Ag2Al2STe2Se (C2)

Ag2Al2STe2Se was derived from Ag2Al2STe3 (C2; itself a constructed crystal) by replacing 33.3% of the Te by Se in an ordered pattern.

How was it computed?
The geometry is from HSE06 (our DFT code, 420 eV cutoff) under symmetry constraints. Values from r2SCAN (our DFT code) and the machine-learned potential PET-OMAD-S follow a separate relaxation.

Computing times, on virtual CPUs of a shared Intel Xeon server
Method | k-points | One run
HSE06 (our DFT code) | 3×3×3 | 3.2 min on 1 CPU
r2SCAN (our DFT code) | 5×5×5 | 3.4 min on 1 CPU
mBJ (VASP) | 5×5×5 | not given
TASK (GPAW) | 5×5×5 | not given
DD-r2SCANH (VASP) | 3×3×3 | not given
PET-OMAD-S | n/a | under 1 s on 1 CPU
One run is the wall time to compute the 8-atom cell from scratch, at fixed geometry with those k-points, plus any analysis of its bands, orbitals and charges, which differs between methods. One run of DD-r2SCANH (VASP) leaves out the run for its permittivity. Semilocal runs correct the energies, forces and stresses of HSE06 (our DFT code) for a coarse k-mesh, and a single run's time leaves them out.

Spin-orbit coupling is left out of the properties listed below, though the crystal holds Te. The formation energy's elemental references include the S8 molecule. The HSE06 k-mesh is coarse, which can put its gap about 0.05 eV off.

Where are the atoms?
The crystal is monoclinic (C2). Its primitive cell in POSCAR format:
Ag2Al2STe2Se
1.0
6.3668 -3.1483 -0.0483
6.3668 3.1483 -0.0483
-2.7617 0 5.3677
Al S Ag Se Te
2 1 2 1 2
Direct
0.6413 0.5844 0.3686
0.4156 0.3587 0.6314
0.72 0.28 0.5
0.1209 0.0964 0.8434
0.9036 0.8791 0.1566
0.3177 0.6823 0
0.026 0.4722 0.269
0.5278 0.974 0.731

What does the calculation predict?
Property | Method and value
Band gap (eV) | HSE06 gives 2.11, r2SCAN gives 1.64
Formation energy (eV/atom) | HSE06 gives −0.642, r2SCAN gives −0.612, PET-OMAD-S gives −0.449
Volume per atom (Å³) | HSE06 gives 26.79, r2SCAN gives 26.54, PET-OMAD-S gives 25.69
Bulk modulus (GPa) | PET-OMAD-S gives 41

In HSE06 the gap is direct. LDA in the program GPAW disagrees on the band gap, giving 0.97 eV. PBEsol in our DFT code disagrees on the band gap, giving 1.05 eV.

What is known of its stability?
At 0 K, HSE06 finds no imaginary vibration at the zone centre. Its HSE06 energy of mixing from Ag2Al2STe3 and Ag2Al2SSe3 in the C2 structure is +10 meV/atom.